Relaxed structures from a DFT study of interstitial H in amorphous In-Ga-Zn oxide (In:Ga:Zn = 4:1:1)

They can include metastable forms and reference structures, such as a clean host or a free molecule. Learned potentials proposed many of the starting structures, and made any amorphous part.

A periodic cell (Ga12HIn48O102Zn12, charge +1), relaxed in r2SCAN:
175
Lattice="13.1555 0 0 0 13.1555 0 0 0 13.1555" pbc="T T T"
O 1.131 0.621 0.214
O 4.935 3.406 0.208
In 3.539 7.314 0.199
In 7.138 6.857 0.421
In 8.886 3.715 0.487
O 9.642 11.099 0.611
Ga 11.46 1.502 0.824
In 6.009 1.643 0.798
O 2.403 5.547 0.785
O 2.484 11.478 0.84
O 9.634 1.716 1.008
In 3.023 0.424 1.137
In 10.558 6.651 1.135
O 12.163 5.263 1.186
O 0.86 8.192 1.249
In 0.432 11.96 1.298
O 11.666 12.888 1.258
O 5.387 10.957 1.399
O 7.428 0.157 1.555
O 8.87 7.917 1.568
In 3.764 4.197 1.679
O 7.377 3.039 1.809
In 0.714 6.215 2.042
In 3.627 9.994 1.961
O 9.735 4.727 2.13
O 6.412 5.885 2.076
O 2.761 2.398 2.23
O 3.785 7.919 2.185
O 12.075 2.48 2.269
O 4.78 0.545 2.416
In 10.42 11.445 2.534
O 12.348 10.681 2.554
Ga 11.639 4.249 2.662
O 1.347 0.061 2.922
In 8.579 1.482 2.87
O 11.853 7.281 2.925
In 6.303 12.063 2.874
In 0.832 2.234 3.18
In 7.767 4.819 3.225
In 0.035 8.916 3.187
O 0.621 4.398 3.27
O 8.448 10.912 3.294
In 5.142 6.964 3.416
In 8.338 8.704 3.447
O 6.27 8.754 3.436
O 2.016 10.102 3.418
O 3.909 5.061 3.58
O 10.097 0.021 3.827
O 1.552 7.025 3.919
In 3.817 1.631 3.965
O 7.301 0.363 4.252
O 8.699 6.524 4.285
O 8.383 3.076 4.386
O 5.19 11.117 4.382
O 5.398 2.817 4.469
O 11.198 4.669 4.458
O 10.128 8.943 4.633
In 1.641 11.926 4.598
In 2.089 5.088 4.724
In 10.785 6.895 4.652
O 6.279 5.622 4.772
Zn 8.599 12.177 4.809
O 12.867 1.946 4.967
O 2.271 2.801 5.039
In 2.445 8.694 5.017
In 11.683 0.311 5.133
Ga 5.833 9.504 5.231
O 3.091 0.22 5.299
O 4.508 8.075 5.332
Ga 5.066 4.372 5.412
O 0.164 8.824 5.427
O 12.873 11.813 5.404
Zn 9.53 4.097 5.503
In 6.946 1.96 5.649
O 7.474 8.582 5.688
Ga 7.397 6.684 5.872
In 12.489 3.767 5.993
O 2.688 10.635 6.003
In 4.508 12.079 6.191
O 0.809 5.16 6.384
O 3.708 5.25 6.353
In 9.254 9.366 6.471
O 8.812 11.465 6.541
Ga 1.892 1.841 6.604
Zn 12.721 10.26 6.615
O 8.398 5.316 6.676
O 11.403 6.688 6.651
In 0.334 7.162 6.812
O 5.763 0.551 6.9
O 5.937 3.564 6.938
O 2.401 7.715 6.881
O 5.733 10.509 6.91
O 8.41 1.333 6.983
O 10.674 3.694 7.022
Ga 4.218 7.055 7.006
O 11.13 0.43 7.144
O 6.11 6.806 7.336
O 1.44 0.261 7.497
O 0.31 2.615 7.551
O 10.988 9.93 7.62
Zn 10.521 11.813 7.728
Zn 9.967 2.085 7.823
Ga 2.449 10.55 7.836
In 7.577 12.752 7.762
O 3.156 2.521 7.855
In 10.073 5.724 7.964
O 8.952 7.899 8.002
Zn 12.825 0.456 8.126
O 0.689 10.457 8.227
O 3.647 11.978 8.229
In 5.172 2.007 8.361
In 3.076 4.572 8.393
In 7.129 4.595 8.382
O 3.82 6.527 8.829
Zn 7.107 7.773 8.808
O 0.38 7.345 8.894
O 3.444 9.392 8.896
In 5.165 10.618 9.059
O 9.028 4.496 9.231
O 9.153 12.009 9.212
In 2.521 0.306 9.322
Ga 0.39 3.179 9.292
In 10.381 8.679 9.33
O 6.789 2.737 9.365
O 6.569 12.214 9.463
O 11.981 12.428 9.486
O 6.831 9.484 9.618
O 9.924 1.65 9.715
O 1.414 4.68 9.683
In 2.249 7.885 9.679
O 12.013 3.988 9.891
O 6.925 6.104 9.947
O 10.59 6.661 9.853
O 4.303 1.11 10.076
In 12.523 6.014 10.11
Ga 10.38 13.087 10.126
O 0.87 1.607 10.16
O 4.287 4.083 10.15
In 0.168 10.913 10.235
Ga 7.952 10.856 10.264
Zn 8.044 2.21 10.646
O 11.96 9.327 10.591
In 4.968 6.002 10.674
O 1.782 12.125 10.7
O 9.404 9.767 10.844
Zn 8.845 5.399 10.908
Zn 10.884 2.888 10.983
H 11.248 9.723 11.131
O 1.469 9.283 11.15
O 4.696 11.236 11.175
Zn 5.642 13.043 11.157
O 2.984 6.715 11.351
In 4.032 2.589 11.616
O 9.168 3.418 11.678
In 1.724 5.11 11.897
O 0.172 6.481 11.919
In 2.777 10.795 11.942
O 10.244 13.029 11.906
O 7.086 1.139 12.03
Ga 0.726 1.761 12.033
O 7.407 11.446 11.951
O 2.042 3.102 12.216
O 12.106 2.181 12.377
In 13.083 8.585 12.558
O 12.931 10.848 12.618
O 4.408 0.778 12.746
O 5.31 6.421 12.666
O 7.212 8.694 12.672
In 5.837 10.204 12.667
O 8.816 5.822 12.813
Zn 11.269 11.697 12.788
In 9.2 9.231 12.922
O 11.05 8.22 13.006
O 3.882 9.31 12.972
In 8.478 12.92 12.975

A periodic cell (Ga12HIn48O102Zn12, charge +1), relaxed in HSE06:
175
Lattice="13.1555 0 0 0 13.1555 0 0 0 13.1555" pbc="T T T"
O 1.151 0.615 0.197
O 4.889 3.397 0.235
In 3.606 7.286 0.18
In 7.163 6.872 0.428
In 8.891 3.725 0.493
O 9.641 11.102 0.608
Ga 11.46 1.515 0.834
In 6.002 1.656 0.79
O 2.405 5.565 0.773
O 2.472 11.473 0.825
O 9.644 1.746 1.043
In 3.022 0.416 1.131
O 12.176 5.306 1.21
In 10.577 6.678 1.167
O 0.812 8.205 1.27
In 0.427 11.972 1.29
O 11.668 12.9 1.253
O 5.354 10.94 1.422
O 7.419 0.16 1.547
O 8.896 7.925 1.579
In 3.683 4.164 1.683
O 7.377 3.043 1.792
In 3.586 9.963 1.922
O 9.742 4.74 2.116
O 6.451 5.913 2.079
In 0.734 6.234 2.051
O 3.814 7.903 2.148
O 12.107 2.508 2.246
O 2.741 2.366 2.253
O 4.778 0.559 2.396
In 10.426 11.462 2.523
O 12.346 10.696 2.558
Ga 11.646 4.261 2.655
O 1.321 0.053 2.919
In 8.567 1.491 2.863
In 6.272 12.089 2.861
O 11.838 7.304 2.953
In 0.823 2.23 3.207
O 0.667 4.399 3.249
In 7.774 4.827 3.216
In 0.016 8.929 3.191
O 8.492 10.901 3.286
In 5.144 6.948 3.404
O 6.289 8.717 3.446
In 8.343 8.709 3.447
O 2.028 10.09 3.412
O 3.902 5.048 3.553
O 10.113 0.016 3.835
O 1.571 7.026 3.907
In 3.808 1.607 3.974
O 7.313 0.378 4.232
O 8.704 6.495 4.301
O 8.366 3.085 4.378
O 11.201 4.678 4.442
O 5.308 11.127 4.426
O 5.366 2.789 4.52
In 1.657 11.912 4.58
In 2.102 5.089 4.707
In 10.777 6.896 4.664
O 10.104 8.922 4.657
O 6.274 5.604 4.764
Zn 8.593 12.169 4.79
O 12.805 1.98 4.955
O 2.253 2.754 5.049
In 2.442 8.687 5.008
In 11.697 0.306 5.129
O 3.157 0.119 5.217
Ga 5.836 9.474 5.232
O 4.494 8.058 5.294
Ga 5.082 4.36 5.441
O 0.165 8.815 5.424
O 12.904 11.833 5.41
Zn 9.52 4.117 5.492
In 6.947 1.944 5.645
O 7.475 8.573 5.691
Ga 7.385 6.676 5.862
In 12.466 3.791 5.988
O 2.676 10.612 6
In 4.527 12.045 6.201
O 0.793 5.174 6.322
O 3.71 5.235 6.353
In 9.235 9.373 6.472
O 8.766 11.466 6.543
O 11.415 6.669 6.644
Zn 12.723 10.261 6.605
Ga 1.863 1.936 6.67
O 8.39 5.329 6.695
In 0.347 7.153 6.803
O 5.77 0.538 6.914
O 2.409 7.708 6.861
O 5.659 10.432 6.934
O 8.409 1.329 6.981
O 5.965 3.556 6.952
O 10.662 3.701 7.01
Ga 4.212 7.047 6.984
O 11.147 0.409 7.139
O 6.09 6.827 7.307
O 1.464 0.328 7.512
O 0.312 2.683 7.56
O 10.972 9.943 7.607
Zn 10.475 11.815 7.719
Zn 9.981 2.075 7.811
Ga 2.446 10.536 7.829
In 7.579 12.772 7.784
O 3.189 2.574 7.853
In 10.069 5.746 7.957
O 8.95 7.926 8.004
Zn 12.837 0.383 8.125
O 0.684 10.5 8.223
O 3.638 11.965 8.228
In 5.178 2.002 8.359
In 3.109 4.588 8.428
In 7.166 4.559 8.387
O 3.83 6.533 8.828
Zn 7.095 7.772 8.778
O 0.424 7.319 8.879
O 3.409 9.4 8.933
In 5.149 10.598 9.064
O 9.055 4.515 9.238
O 9.141 12.014 9.223
In 2.527 0.281 9.336
Ga 0.408 3.188 9.316
In 10.371 8.701 9.322
O 6.803 2.711 9.356
O 6.559 12.19 9.452
O 11.981 12.425 9.517
O 6.808 9.47 9.632
O 9.937 1.648 9.71
O 1.443 4.68 9.692
In 2.256 7.876 9.705
O 10.631 6.693 9.798
O 12.05 4.006 9.937
O 6.921 6.084 9.907
O 4.288 1.125 10.07
In 12.533 6.032 10.102
Ga 10.376 13.087 10.13
O 0.899 1.618 10.172
O 4.308 4.082 10.175
In 0.167 10.901 10.236
Ga 7.931 10.841 10.268
O 11.945 9.342 10.582
Zn 8.045 2.199 10.663
In 4.987 5.995 10.66
O 1.781 12.1 10.691
O 9.39 9.761 10.846
Zn 8.815 5.386 10.918
Zn 10.882 2.897 10.98
H 11.235 9.727 11.123
O 1.452 9.275 11.165
O 4.688 11.226 11.187
Zn 5.626 13.037 11.152
O 3.011 6.704 11.351
In 4.012 2.594 11.626
O 9.162 3.413 11.692
In 1.722 5.129 11.898
O 0.187 6.501 11.898
In 2.771 10.78 11.934
O 7.382 11.442 11.949
O 10.205 13.031 11.906
O 7.076 1.128 12.039
Ga 0.726 1.774 12.041
O 2.032 3.126 12.221
O 12.104 2.169 12.379
O 5.363 6.435 12.628
In 13.072 8.594 12.572
O 12.915 10.849 12.622
O 4.398 0.793 12.745
O 7.218 8.727 12.734
In 5.825 10.211 12.69
O 8.803 5.819 12.81
Zn 11.261 11.721 12.787
In 9.209 9.236 12.93
O 11.045 8.216 13
O 3.875 9.296 12.959
In 8.452 12.896 12.972

A periodic cell (Ga12HIn48O102Zn12, net moment 1 μB), relaxed in r2SCAN:
175
Lattice="13.1555 0 0 0 13.1555 0 0 0 13.1555" pbc="T T T"
O 1.124 0.59 0.202
O 4.912 3.405 0.213
In 3.534 7.3 0.177
In 8.854 3.716 0.506
In 7.126 6.889 0.456
O 9.595 11.116 0.618
Ga 11.436 1.494 0.824
In 5.982 1.648 0.832
O 2.383 5.548 0.774
O 2.454 11.466 0.831
O 9.61 1.716 1.026
In 3.001 0.405 1.155
O 12.119 5.245 1.194
In 10.508 6.629 1.189
O 0.781 8.207 1.233
O 11.639 12.875 1.234
In 0.396 11.94 1.274
O 5.357 10.957 1.417
O 7.406 0.162 1.582
O 8.833 7.921 1.611
In 3.711 4.183 1.67
O 7.354 3.037 1.84
In 3.593 9.978 1.942
In 0.679 6.221 1.989
O 6.403 5.886 2.094
O 2.738 2.38 2.241
O 9.708 4.71 2.16
O 3.789 7.906 2.166
O 12.048 2.458 2.286
O 4.758 0.54 2.443
O 12.314 10.672 2.545
In 10.404 11.473 2.526
Ga 11.639 4.237 2.684
O 1.323 0.049 2.917
In 8.567 1.487 2.898
O 11.807 7.267 2.945
In 6.293 12.055 2.889
In 0.809 2.222 3.198
O 0.6 4.389 3.232
In 7.751 4.823 3.249
In 0.002 8.902 3.171
O 8.446 10.918 3.312
In 5.126 6.958 3.423
O 1.996 10.095 3.401
O 6.271 8.743 3.465
In 8.34 8.715 3.495
O 3.894 5.052 3.566
O 10.091 0.03 3.841
O 1.545 7.03 3.858
In 3.79 1.626 3.989
O 7.294 0.363 4.269
O 8.689 6.512 4.325
O 8.364 3.09 4.419
O 5.202 11.118 4.407
O 5.371 2.812 4.504
O 11.178 4.671 4.473
In 1.625 11.909 4.59
In 2.07 5.094 4.683
In 10.777 6.895 4.695
O 10.12 8.937 4.692
O 6.262 5.616 4.795
Zn 8.598 12.176 4.833
O 12.848 1.952 4.994
O 2.245 2.793 5.036
In 2.425 8.676 4.987
In 11.689 0.297 5.151
O 3.06 0.206 5.317
O 4.491 8.065 5.319
Ga 5.823 9.492 5.252
Ga 5.054 4.367 5.447
O 0.137 8.799 5.407
O 12.854 11.778 5.371
Zn 9.507 4.125 5.541
In 6.927 1.956 5.666
O 7.481 8.59 5.721
Ga 7.369 6.691 5.894
In 12.465 3.784 6.009
O 2.681 10.614 5.98
In 4.488 12.065 6.202
O 0.762 5.21 6.281
O 3.689 5.25 6.355
In 9.261 9.357 6.546
Ga 1.866 1.851 6.625
Zn 12.677 10.241 6.596
O 8.789 11.459 6.564
O 8.38 5.348 6.729
O 11.377 6.703 6.705
In 0.324 7.169 6.826
O 5.751 0.536 6.907
O 2.394 7.725 6.861
O 5.694 10.481 6.929
O 8.421 1.322 6.955
O 5.927 3.565 6.974
O 10.659 3.709 7.046
Ga 4.198 7.065 7.017
O 11.118 0.42 7.142
O 6.087 6.859 7.343
O 1.336 0.301 7.535
O 0.381 2.755 7.56
O 10.983 9.948 7.662
Zn 9.958 2.08 7.81
O 3.195 2.491 7.819
Ga 2.434 10.478 7.812
Zn 10.52 11.818 7.757
In 7.568 12.767 7.773
In 10.039 5.785 8.028
O 8.975 7.961 8.124
O 0.679 10.345 8.179
O 3.591 11.945 8.217
Zn 12.755 0.57 8.274
In 5.164 1.966 8.402
In 3.142 4.527 8.398
In 7.152 4.533 8.418
O 3.839 6.495 8.836
Zn 7.1 7.785 8.828
O 0.502 7.112 8.882
O 3.45 9.335 8.87
In 5.127 10.604 9.067
H 11.736 1.764 9.167
O 9.1 12.056 9.224
In 2.464 0.244 9.334
O 6.892 2.595 9.288
Ga 0.39 3.242 9.33
O 9.052 4.454 9.253
In 10.369 8.784 9.527
O 6.515 12.216 9.45
O 11.926 12.326 9.492
O 9.962 1.655 9.733
O 1.575 4.578 9.748
In 2.267 7.84 9.712
O 6.794 9.488 9.669
O 6.945 6.08 9.936
O 12.087 4.138 10.008
O 10.415 6.665 9.992
O 4.253 1.068 10.095
O 4.444 4.003 10.109
O 0.892 1.633 10.183
In 12.396 6.239 10.239
In 0.072 10.717 10.189
Ga 10.367 13.059 10.154
Ga 7.883 10.906 10.288
O 12.138 8.977 10.502
O 1.667 12.023 10.631
Zn 8.033 2.243 10.71
In 4.991 5.964 10.677
Zn 8.877 5.442 10.921
O 9.358 9.924 10.927
Zn 10.918 2.966 10.986
O 1.521 9.215 11.186
O 4.636 11.227 11.171
Zn 5.629 13.018 11.196
O 3.01 6.647 11.354
In 4.014 2.567 11.62
O 9.192 3.422 11.701
In 1.689 5.079 11.88
In 2.717 10.784 11.928
O 10.218 13.048 11.93
O 0.179 6.466 12.011
O 7.279 11.554 11.95
O 7.07 1.193 12.076
Ga 0.72 1.762 12.051
O 2.052 3.083 12.282
O 12.102 2.189 12.391
In 12.984 8.603 12.518
O 12.893 10.821 12.61
O 5.329 6.435 12.658
O 7.205 8.731 12.702
In 5.796 10.21 12.673
Zn 11.219 11.639 12.734
O 4.4 0.764 12.771
O 8.77 5.803 12.851
In 9.206 9.232 12.939
O 10.983 8.157 13.033
O 3.863 9.305 12.975
In 8.454 12.938 13

A periodic cell (Ga12HIn48O102Zn12, net moment 1 μB), relaxed in HSE06:
175
Lattice="13.1555 0 0 0 13.1555 0 0 0 13.1555" pbc="T T T"
O 1.101 0.599 0.195
O 4.87 3.404 0.238
In 3.625 7.268 0.165
In 8.861 3.713 0.501
In 7.178 6.891 0.453
O 9.588 11.144 0.589
Ga 11.424 1.526 0.85
O 2.383 5.58 0.767
O 2.413 11.458 0.821
In 5.925 1.655 0.873
O 9.599 1.719 1.051
In 2.962 0.4 1.162
O 12.14 5.304 1.223
In 10.535 6.671 1.23
O 11.621 12.894 1.215
O 0.723 8.236 1.262
In 0.367 11.959 1.271
O 5.307 10.937 1.443
O 7.388 0.156 1.585
O 8.852 7.922 1.608
In 3.618 4.149 1.666
O 7.351 3.039 1.821
In 3.536 9.942 1.902
In 0.711 6.248 2.002
O 9.718 4.727 2.128
O 6.451 5.917 2.09
O 3.806 7.89 2.134
O 2.711 2.346 2.271
O 12.048 2.481 2.304
O 4.744 0.553 2.422
In 10.379 11.474 2.505
O 12.309 10.728 2.616
Ga 11.645 4.261 2.675
O 1.243 0.039 2.928
In 8.541 1.492 2.892
In 6.247 12.077 2.878
O 11.776 7.316 2.976
In 0.797 2.225 3.233
O 0.645 4.391 3.208
In 7.757 4.821 3.231
In 13.138 8.922 3.169
O 8.475 10.89 3.302
In 5.131 6.936 3.402
O 1.994 10.08 3.405
O 3.895 5.04 3.531
O 6.282 8.7 3.459
In 8.335 8.705 3.489
O 10.079 0.007 3.834
O 1.561 7.04 3.848
In 3.792 1.621 4.009
O 7.295 0.384 4.266
O 8.358 3.097 4.413
O 8.708 6.463 4.361
O 11.189 4.704 4.454
O 5.36 11.124 4.476
O 5.355 2.793 4.561
In 2.101 5.099 4.649
In 1.655 11.895 4.57
In 10.78 6.911 4.727
O 10.085 8.923 4.728
O 6.268 5.592 4.79
Zn 8.554 12.15 4.817
O 12.799 1.988 5
In 2.426 8.668 4.987
In 11.698 0.302 5.061
O 2.231 2.753 5.057
O 3.184 0.056 5.16
O 4.472 8.037 5.271
Ga 5.816 9.449 5.25
O 0.12 8.758 5.408
Zn 9.5 4.176 5.505
Ga 5.082 4.357 5.489
O 12.946 11.875 5.559
In 6.951 1.954 5.673
O 7.462 8.562 5.705
Ga 7.365 6.665 5.895
In 12.458 3.832 5.987
O 2.657 10.589 5.987
O 0.773 5.229 6.197
In 4.518 12.031 6.223
O 3.709 5.249 6.363
In 9.188 9.356 6.543
Zn 12.587 10.137 6.541
O 8.642 11.451 6.587
Ga 1.785 2.027 6.72
O 11.401 6.662 6.727
O 8.387 5.351 6.777
In 0.357 7.13 6.826
O 5.759 0.549 6.928
O 2.408 7.728 6.857
O 8.46 1.337 6.982
O 5.965 3.552 7.002
O 10.657 3.702 7.004
Ga 4.206 7.064 6.986
O 5.56 10.359 6.967
O 11.194 0.283 7.079
O 6.075 6.885 7.314
O 1.451 0.403 7.517
Zn 10.14 1.962 7.627
O 0.366 2.913 7.589
O 10.925 9.971 7.625
Zn 10.327 11.811 7.693
Zn 12.966 12.65 7.746
O 3.207 2.586 7.83
Ga 2.411 10.546 7.811
In 7.533 12.853 7.829
In 10.074 5.724 8.039
O 8.951 8 8.123
O 0.613 10.673 8.118
O 3.587 11.979 8.235
In 5.127 1.973 8.403
In 7.225 4.46 8.427
In 3.2 4.578 8.441
O 3.88 6.542 8.847
Zn 7.08 7.796 8.794
O 0.54 7.136 8.877
O 3.316 9.417 8.953
In 5.084 10.585 9.08
O 9.088 12.224 9.245
O 6.918 2.504 9.258
O 9.105 4.404 9.298
In 2.398 0.282 9.378
H 11.795 1.503 9.35
Ga 0.427 3.316 9.361
O 10.851 1.622 9.538
In 10.339 8.808 9.5
O 6.5 12.186 9.463
O 11.963 12.174 9.484
O 6.756 9.483 9.69
O 1.647 4.61 9.785
In 2.289 7.822 9.756
O 6.976 6.046 9.887
O 12.135 4.24 10.042
O 10.386 6.687 9.958
O 4.202 1.104 10.099
O 4.508 4.002 10.129
Ga 10.495 12.996 10.146
O 0.823 1.693 10.22
In 12.378 6.369 10.244
In 0.081 10.661 10.25
Ga 7.83 10.927 10.298
O 12.13 8.904 10.461
O 1.667 12.001 10.633
In 5.035 5.963 10.664
Zn 7.745 2.353 10.882
Zn 8.847 5.518 10.877
O 9.352 9.983 10.881
Zn 10.944 3.107 11.033
O 1.49 9.213 11.219
O 4.634 11.212 11.197
Zn 5.529 13.016 11.222
O 3.051 6.641 11.364
In 3.972 2.592 11.643
O 9.174 3.25 11.707
In 1.671 5.123 11.892
In 2.719 10.776 11.927
O 10.169 13.131 11.884
O 0.178 6.511 12.005
O 7.271 11.545 11.977
O 6.954 1.16 12.139
Ga 0.698 1.818 12.083
O 2.033 3.132 12.312
O 12.091 2.263 12.445
O 5.404 6.452 12.616
In 12.961 8.611 12.551
O 12.83 10.821 12.601
O 7.223 8.749 12.726
In 5.794 10.208 12.709
Zn 11.191 11.723 12.725
O 4.327 0.786 12.778
O 8.751 5.742 12.805
In 9.209 9.268 12.91
O 10.953 8.161 13.01
O 3.86 9.289 12.959
In 8.423 12.953 12.995

A periodic cell (Ga12HIn48O102Zn12, charge -1), relaxed in r2SCAN:
175
Lattice="13.1555 0 0 0 13.1555 0 0 0 13.1555" pbc="T T T"
O 1.134 0.593 0.241
O 4.954 3.377 0.213
In 3.519 7.337 0.186
In 7.099 6.852 0.424
In 8.87 3.698 0.518
O 9.621 11.089 0.608
In 6.013 1.627 0.825
O 2.392 5.585 0.761
Ga 11.472 1.479 0.856
O 2.482 11.489 0.852
O 9.645 1.708 1.033
In 3.018 0.414 1.17
O 12.094 5.21 1.171
In 10.496 6.614 1.173
O 0.785 8.204 1.179
O 11.649 12.855 1.249
In 0.416 11.936 1.306
O 5.402 10.95 1.414
O 7.442 0.142 1.588
In 3.687 4.164 1.607
O 8.826 7.907 1.602
O 7.378 3.011 1.858
In 0.655 6.217 1.914
In 3.63 10.005 1.955
O 6.44 5.879 2.102
O 2.763 2.361 2.243
O 9.711 4.693 2.173
O 3.847 7.943 2.161
O 12.058 2.426 2.348
O 4.792 0.523 2.452
In 10.427 11.444 2.517
O 12.34 10.659 2.583
Ga 11.651 4.226 2.692
O 1.306 0.066 2.947
In 8.598 1.467 2.901
O 11.807 7.247 2.925
In 6.324 12.04 2.898
In 0.042 8.866 3.139
In 0.842 2.237 3.243
O 0.617 4.395 3.17
In 7.759 4.794 3.265
O 8.463 10.895 3.296
In 5.136 6.931 3.416
O 2.025 10.12 3.392
O 3.884 5.071 3.484
O 6.285 8.722 3.506
In 8.344 8.682 3.489
O 1.558 7.11 3.748
O 10.113 0.012 3.834
In 3.832 1.634 3.982
O 7.336 0.343 4.292
O 8.677 6.5 4.315
O 8.405 3.06 4.437
O 5.217 11.098 4.406
O 5.403 2.812 4.519
O 11.18 4.647 4.481
In 2.085 5.163 4.602
In 1.639 11.918 4.59
In 10.777 6.857 4.675
O 10.105 8.903 4.692
O 6.247 5.582 4.802
Zn 8.637 12.132 4.82
O 2.286 2.823 4.983
In 2.442 8.684 4.97
In 11.706 0.336 5.134
O 12.905 1.983 5.102
O 3.078 0.219 5.311
O 4.494 8.034 5.339
Ga 5.825 9.467 5.279
O 0.144 8.853 5.377
O 12.878 11.829 5.386
Ga 5.061 4.333 5.51
Zn 9.538 4.092 5.576
In 6.968 1.946 5.681
O 7.463 8.546 5.782
Ga 7.356 6.654 5.897
O 0.62 5.438 5.997
O 2.698 10.621 5.968
In 12.522 3.844 6.053
In 4.495 12.069 6.19
O 3.634 5.2 6.322
O 8.778 11.395 6.544
Ga 1.934 1.936 6.607
In 9.272 9.279 6.564
Zn 12.664 10.279 6.567
O 8.401 5.337 6.72
O 11.316 6.751 6.707
In 0.262 7.274 6.826
O 2.364 7.726 6.832
O 5.776 0.511 6.9
O 5.702 10.497 6.937
O 5.998 3.54 6.974
Ga 4.141 6.984 7.017
O 11.028 0.352 7.087
O 8.356 1.369 7.115
O 10.713 3.684 7.075
O 6.056 6.761 7.365
O 1.29 0.465 7.548
O 0.875 3.284 7.537
O 10.997 9.895 7.647
Zn 10.499 11.753 7.739
In 7.569 12.693 7.745
O 3.328 2.45 7.787
Ga 2.43 10.489 7.796
Zn 10.004 2.051 7.868
In 10.038 5.784 8.051
O 0.671 10.407 8.149
Zn 12.676 0.49 8.233
O 8.954 7.934 8.182
O 3.562 11.972 8.199
In 5.24 1.943 8.41
In 2.852 4.439 8.417
In 7.089 4.633 8.432
H 12.155 1.956 8.788
O 3.695 6.404 8.796
O 3.443 9.332 8.835
O 0.415 7.219 8.88
Zn 7.063 7.779 8.853
In 5.094 10.632 9.074
O 9.089 11.965 9.208
In 2.475 0.31 9.321
Ga 0.226 3.083 9.298
O 8.985 4.497 9.256
O 6.511 12.219 9.447
O 6.663 2.855 9.538
O 11.884 12.328 9.473
In 10.405 8.727 9.55
In 2.231 7.859 9.686
O 6.729 9.48 9.672
O 9.809 1.603 9.771
O 1.288 4.633 9.832
O 11.924 4.032 9.966
O 6.845 6.127 9.972
O 10.529 6.628 9.992
O 4.297 1.055 10.104
Ga 10.31 13.035 10.133
O 4.09 4.068 10.231
In 12.505 6.02 10.189
In 0.09 10.778 10.169
O 1.119 1.735 10.291
Ga 7.867 10.855 10.283
O 12.085 9.152 10.567
O 1.682 12.06 10.61
Zn 8.028 2.236 10.671
In 4.899 5.944 10.669
O 9.294 9.823 10.916
Zn 10.878 2.82 11.005
Zn 8.97 5.396 10.952
O 1.516 9.255 11.145
O 4.621 11.235 11.171
Zn 5.639 13.019 11.197
O 2.986 6.729 11.349
In 3.998 2.538 11.639
O 9.191 3.42 11.716
In 1.747 5.083 11.874
In 2.693 10.814 11.938
O 7.287 11.526 11.944
O 10.237 12.993 11.917
O 0.185 6.463 11.989
O 7.1 1.16 12.079
Ga 0.781 1.814 12.119
O 12.127 2.159 12.411
O 2.094 3.122 12.47
In 12.976 8.592 12.465
O 5.28 6.397 12.672
O 7.177 8.712 12.718
In 5.786 10.202 12.657
O 12.955 10.831 12.665
Zn 11.262 11.614 12.73
O 4.413 0.742 12.784
O 8.786 5.804 12.856
In 9.191 9.206 12.94
O 10.983 8.157 13.041
O 3.846 9.337 12.978
In 8.475 12.905 12.992
